Relaxed surfaces of C4Mn8Sn (I4/m)

Miller indices refer to the conventional cell with roughly a = 10.0 Å, c = 3.0 Å. A slab's termination, or an adsorbate's site, needn't be the most stable one. Unless it was free, the lattice is the bulk crystal's, which may come from another functional.

A (121) slab (20 C, 40 Mn and 5 Sn atoms, net moment 113.3 μB), relaxed in r2SCAN with the first 21 atoms held:
65
Lattice="7.2117 0 0 0.9067 8.284 0 0 0 26.2262" pbc="T T F"
C 1.506 3.494 11.136
Mn 2.943 2.247 11.55
Mn 3.266 7.765 11.621
Mn 2.648 5.005 11.698
Mn 4.853 0.519 12.142
Mn 5.47 3.279 12.066
Mn 5.176 6.037 12.214
C 6.613 4.79 12.627
Mn 0.904 3.533 13.03
Sn 0.302 0.756 13.113
C 4.217 2.165 13.057
Mn 7.819 6.263 13.196
C 4.505 7.632 13.169
C 2.11 5.007 13.599
Mn 3.547 3.759 14.013
Mn 2.963 0.994 14.084
Mn 3.253 6.518 14.161
Mn 6.074 4.791 14.528
Mn 5.457 2.031 14.605
Mn 5.78 7.55 14.677
C 7.217 6.302 15.09
Mn 4.499 0.148 7.327
Mn 4.632 5.74 7.432
Mn 3.989 2.916 7.52
C 5.576 1.736 7.601
Sn 7.286 5.932 7.917
Mn 7.1 0.522 8.103
C 3.871 7.471 8.071
C 3.243 4.614 8.197
Mn 6.649 3.177 8.303
C 1.049 2.069 8.571
Mn 2.461 0.829 9.032
Mn 2.647 6.288 9.071
Mn 2.029 3.582 9.25
Mn 4.971 1.676 9.64
Mn 5.147 7.238 9.721
Mn 4.54 4.472 9.801
C 6.022 3.245 10.185
C 3.629 0.641 10.603
Mn 0.345 1.988 10.575
Sn 7.773 7.474 10.593
Mn 7.204 4.736 10.71
C 3.875 6.11 10.703
C 4.847 3.687 15.523
Mn 1.519 5.061 15.517
C 4.187 0.872 15.623
Sn 0.95 2.323 15.633
Mn 1.166 7.808 15.651
C 2.701 6.551 16.042
Mn 4.183 5.324 16.425
Mn 3.576 2.559 16.505
Mn 3.752 8.12 16.587
Mn 6.694 6.214 16.976
Mn 5.355 0.683 17.195
Mn 6.076 3.508 17.155
C 7.674 7.728 17.655
Mn 2.074 6.619 17.923
C 5.48 5.183 18.029
Mn 0.716 0.99 18.124
C 4.852 2.325 18.155
Sn 1.436 3.864 18.309
C 3.147 8.061 18.625
Mn 4.733 6.881 18.706
Mn 4.091 4.056 18.794
Mn 3.317 1.365 18.899

A (110) slab (16 C, 32 Mn and 4 Sn atoms, net moment 88.3 μB), relaxed in r2SCAN with the first 22 atoms held:
52
Lattice="5.9055 0 0 1.4764 7.059 0 0 0 28.398" pbc="T T F"
Mn 2.953 2.088 11.501
Mn 5.905 2.088 11.501
Mn 2.953 6.753 11.789
Mn 5.905 6.753 11.789
Mn 1.476 4.361 12.111
Mn 4.429 4.361 12.111
C 2.953 3.368 12.97
C 5.905 3.368 12.97
Mn 1.476 2.41 13.893
Mn 4.429 2.41 13.893
Sn 0 0 14.199
Sn 2.953 0 14.199
Mn 2.953 4.649 14.505
Mn 5.905 4.649 14.505
C 1.476 3.691 15.428
C 4.429 3.691 15.428
Mn 2.953 2.698 16.287
Mn 5.905 2.698 16.287
Mn 1.476 0.306 16.609
Mn 4.429 0.306 16.609
Mn 1.476 4.971 16.897
Mn 4.429 4.971 16.897
Sn 4.427 0.122 7.328
Mn 1.463 4.843 7.583
Mn 4.445 4.846 7.581
C 2.953 3.742 8.259
C 5.908 3.707 8.269
Mn 4.423 2.624 9.004
Mn 1.482 2.758 9.159
Mn 2.948 0.255 9.593
Mn 5.909 0.256 9.592
Mn 2.959 4.914 9.88
Mn 5.9 4.91 9.887
C 1.476 1.249 10.437
C 4.429 1.239 10.476
C 1.477 5.807 10.826
C 4.427 5.806 10.833
C 2.952 1.252 17.572
C 5.907 1.253 17.565
C 5.905 5.82 17.922
C 2.953 5.81 17.961
Mn 1.47 2.145 18.518
Mn 4.435 2.149 18.511
Mn 1.481 6.804 18.805
Mn 4.426 6.803 18.806
Mn 2.947 4.301 19.239
Mn 5.911 4.435 19.394
C 1.476 3.317 20.139
C 4.427 3.352 20.129
Mn 2.966 2.216 20.815
Mn 5.89 2.213 20.817
Sn 5.908 6.937 21.07

A (130) slab (16 C, 32 Mn and 4 Sn atoms, net moment 89.3 μB), relaxed in r2SCAN with the first 22 atoms held:
52
Lattice="2.9527 0 0 1.4764 15.7844 0 0 0 27.1065" pbc="T T F"
Mn 1.476 13.492 11.17
C 2.953 6.72 11.57
C 2.953 12.222 11.568
Mn 1.476 10.95 11.892
Sn 1.476 0 11.975
Mn 2.953 4.835 12.058
C 1.476 3.562 12.381
C 1.476 9.064 12.38
Mn 2.953 2.292 12.779
Mn 1.476 7.118 12.839
Mn 2.953 12.71 13.454
Mn 2.953 9.388 13.653
Mn 1.476 4.021 14.327
Mn 1.476 14.98 14.267
C 2.953 2.752 14.725
C 1.476 13.034 14.726
Mn 1.476 1.479 15.049
Sn 2.953 6.314 15.132
Mn 1.476 11.149 15.214
C 2.953 9.876 15.538
C 2.953 15.378 15.537
Mn 1.476 8.606 15.936
Mn 2.953 0.224 7.096
Mn 1.476 2.393 7.903
Mn 2.953 7.339 8.169
C 1.476 6.029 8.291
C 1.476 0.455 8.407
Mn 2.953 4.808 8.681
Sn 1.476 9.597 8.814
C 2.953 2.903 9.147
Mn 2.953 14.428 9.13
C 1.476 13.172 9.15
Mn 2.953 11.872 9.515
Mn 2.953 0.944 9.695
Mn 1.476 6.342 10.309
Mn 1.476 3.231 10.442
Mn 2.953 8.64 11.133
Mn 2.953 13.458 15.974
Mn 2.953 3.083 16.665
Mn 1.476 15.756 16.798
Mn 1.476 5.37 17.411
Mn 2.953 10.226 17.591
C 1.476 3.411 17.96
Mn 2.953 7.67 17.977
C 1.476 8.926 17.956
Sn 1.476 12.501 18.292
Mn 1.476 1.506 18.425
C 2.953 5.859 18.7
C 2.953 0.285 18.815
Mn 2.953 14.759 18.937
Mn 2.953 3.921 19.203
Mn 1.476 6.09 20.011

A (110) slab (8 C, 16 Mn and 2 Sn atoms, net moment 45.2 μB), relaxed in r2SCAN with the first 10 atoms held:
26
Lattice="2.9527 0 0 1.4764 7.059 0 0 0 28.0924" pbc="T T F"
Mn 2.953 2.088 11.501
Mn 2.953 6.753 11.789
Mn 1.476 4.361 12.111
C 2.953 3.368 12.97
Mn 1.476 2.41 13.893
Sn 0 0 14.199
Mn 2.953 4.649 14.505
C 1.476 3.691 15.428
Mn 2.953 2.698 16.287
Mn 1.476 0.306 16.609
Sn 2.953 7.003 7.225
Mn 1.476 4.619 7.46
C 2.953 3.592 8.235
Mn 1.476 2.652 9.123
Mn 2.953 0.286 9.596
Mn 2.953 4.917 9.818
C 1.476 1.245 10.503
C 1.476 5.803 10.812
Mn 1.476 4.946 16.969
C 2.953 1.248 17.562
C 2.953 5.825 17.993
Mn 1.476 2.149 18.5
Mn 1.476 6.837 18.864
Mn 2.953 4.278 19.226
C 1.476 3.335 20.138
Mn 2.953 2.173 20.788

A (100) slab (12 C, 24 Mn and 3 Sn atoms, net moment 67.3 μB), relaxed in r2SCAN with the first 15 atoms held:
39
Lattice="2.9527 0 0 0 9.9829 0 0 0 28.8235" pbc="T T F"
Mn 0 8.376 11.701
Sn 0 4.991 12.131
Mn 0 1.607 12.562
Mn 1.476 6.912 13.62
C 0 8.242 13.644
Mn 1.476 9.552 13.739
C 1.476 1.512 13.872
Mn 1.476 3.503 14.052
Mn 0 1.488 15.203
C 0 3.479 15.382
Mn 0 5.422 15.516
C 1.476 6.732 15.611
Mn 0 8.063 15.635
Mn 1.476 3.384 16.692
Sn 1.476 0 17.123
Sn 1.476 9.857 7.22
Mn 1.476 6.844 7.451
C 1.476 3.269 8.497
Mn 0 1.952 8.56
Mn 0 4.52 8.738
C 0 6.47 8.767
Mn 0 8.419 9.137
Mn 1.476 6.421 10.148
C 1.476 8.431 10.421
Mn 1.476 0.437 10.463
C 0 1.736 10.593
Mn 1.476 3.084 10.589
Mn 1.476 6.631 17.568
Mn 0 1.94 18.605
C 1.476 3.302 18.62
Mn 0 4.58 18.712
C 0 6.51 18.895
Mn 0 8.498 19.114
Mn 1.476 6.46 20.265
Mn 1.476 0.532 20.42
C 1.476 8.526 20.472
Mn 1.476 3.127 20.623
C 0 1.786 20.698
Mn 0 8.28 21.799

A (301) slab (20 C, 40 Mn and 5 Sn atoms, net moment 112.4 μB), relaxed in r2SCAN with the first 17 atoms held:
65
Lattice="8.3335 0 0 2.354 7.9941 0 0 0 25.1216" pbc="T T F"
Mn 7.349 3.49 10.638
C 5.991 6.655 11.356
C 4.696 1.339 11.557
Mn 3.338 4.504 12.275
Mn 8.859 4.768 12.391
Mn 4.395 7.123 12.444
C 1.826 3.254 12.51
Mn 6.048 5.062 12.523
Mn 3.07 1.758 12.598
C 7.292 3.566 12.612
Sn 9.903 7.407 12.561
Mn 8.592 2.052 12.731
Mn 7.077 7.691 12.677
Mn 5.78 2.316 12.847
C 4.422 5.481 13.564
C 3.127 0.165 13.766
Mn 1.769 3.33 14.483
C 7.71 3.705 7.317
Sn 2.338 1.827 7.803
Mn 6.368 6.804 7.911
C 4.899 5.523 7.959
Mn 3.627 7.056 7.96
Mn 5.066 1.564 8.065
C 2.062 5.835 8.073
Mn 7.848 2.041 8.203
Mn 9.195 7.375 8.209
Mn 6.202 4.133 8.278
Mn 3.382 4.403 8.33
Mn 8.885 4.621 8.409
C 7.532 7.855 9.108
C 6.27 2.51 9.347
Mn 4.889 5.691 10.068
Mn 3.588 0.32 10.228
Mn 2.068 5.931 10.186
Sn 0.816 0.615 10.282
C 3.393 4.432 10.309
Mn 7.589 6.218 10.268
Mn 4.661 2.965 10.433
C 8.847 4.721 10.393
Mn 6.276 0.877 10.453
Mn 1.841 3.21 10.491
Mn 7.277 3.61 14.631
C 8.605 2.1 14.729
Mn 4.457 3.855 14.688
Mn 2.842 5.943 14.668
C 5.725 2.388 14.812
Sn 8.302 6.205 14.84
Mn 1.529 0.602 14.853
Mn 7.05 0.889 14.936
Mn 5.53 6.5 14.894
Mn 4.229 1.129 15.053
C 2.848 4.31 15.774
C 3.94 6.959 16.014
Mn 8.566 2.2 16.713
Mn 5.736 2.417 16.791
Mn 2.916 2.688 16.843
Mn 9.604 4.779 16.919
Mn 2.277 7.439 16.912
C 7.056 0.985 17.049
Mn 4.052 5.256 17.057
Mn 2.75 0.016 17.211
C 4.22 1.297 17.162
Mn 7.845 7.758 17.161
Sn 6.78 4.993 17.319
C 1.408 3.115 17.804

A (211) slab (20 C, 40 Mn and 5 Sn atoms, net moment 112.1 μB), relaxed in r2SCAN with the first 22 atoms held:
65
Lattice="7.2117 0 0 -0.9067 8.284 0 0 0 25.9953" pbc="T T F"
Sn 6.909 0.756 11.443
Mn 6.006 6.198 11.42
Mn -0.305 3.599 11.467
Mn 4.248 1.515 12.094
Mn 4.261 4.344 12.13
Mn 3.362 6.972 12.066
C 0.297 5.27 12.358
C 2.994 0.069 12.674
C 3.008 2.956 12.675
C 4.799 6.039 12.991
Mn 0.835 6.965 13.219
Mn 1.755 1.51 13.255
Mn 1.734 4.337 13.284
Sn 6.305 2.269 13.906
Mn 6.302 5.112 13.93
Mn 5.401 7.71 13.883
Mn 3.665 0.2 14.528
Mn 3.644 3.027 14.557
Mn 3.657 5.856 14.593
C -0.308 6.783 14.821
C 2.39 1.582 15.137
C 2.404 4.468 15.138
Mn 5.585 1.235 7.446
Mn 4.6 6.623 7.422
Mn 4.041 3.556 7.55
C 2.193 2.595 7.694
C 3.199 5.325 7.72
C 3.355 8.139 7.707
C 5.96 3.061 8.01
Mn 1.683 4.296 8.16
Mn 3.056 1.187 8.432
Mn 2.198 6.816 8.413
Sn -0.333 7.6 8.525
Mn 0.443 2.203 8.832
Mn 6.432 4.719 8.91
Mn 3.874 5.304 9.676
Mn 4.08 8.191 9.735
Mn 5.032 2.695 9.803
C 0.833 3.864 9.861
C 3.657 1.41 10.236
C 2.714 6.804 10.26
C 5.388 4.5 10.563
Mn 2.37 2.893 10.746
Mn 1.403 5.473 10.771
Mn 1.434 8.273 10.778
C 4.175 7.544 15.458
Mn 1.158 0.184 15.701
Mn 1.146 3.031 15.693
Mn 1.147 5.847 15.742
Mn 5.657 0.968 16.315
Sn 5.707 3.917 16.373
Mn 5.68 6.676 16.371
Mn 3.035 1.679 16.991
Mn 3.021 4.516 17.08
Mn 3.007 7.343 17.068
C 7.182 0.035 17.282
C 1.887 3.062 17.698
C 1.851 5.929 17.707
C 4.384 0.783 17.998
Mn 0.49 1.749 18
Mn 0.588 4.495 18.175
Mn 0.478 7.243 18.151
Mn 5.11 2.556 18.704
Mn 5.016 8.19 18.812
Sn 5.169 5.443 19.006
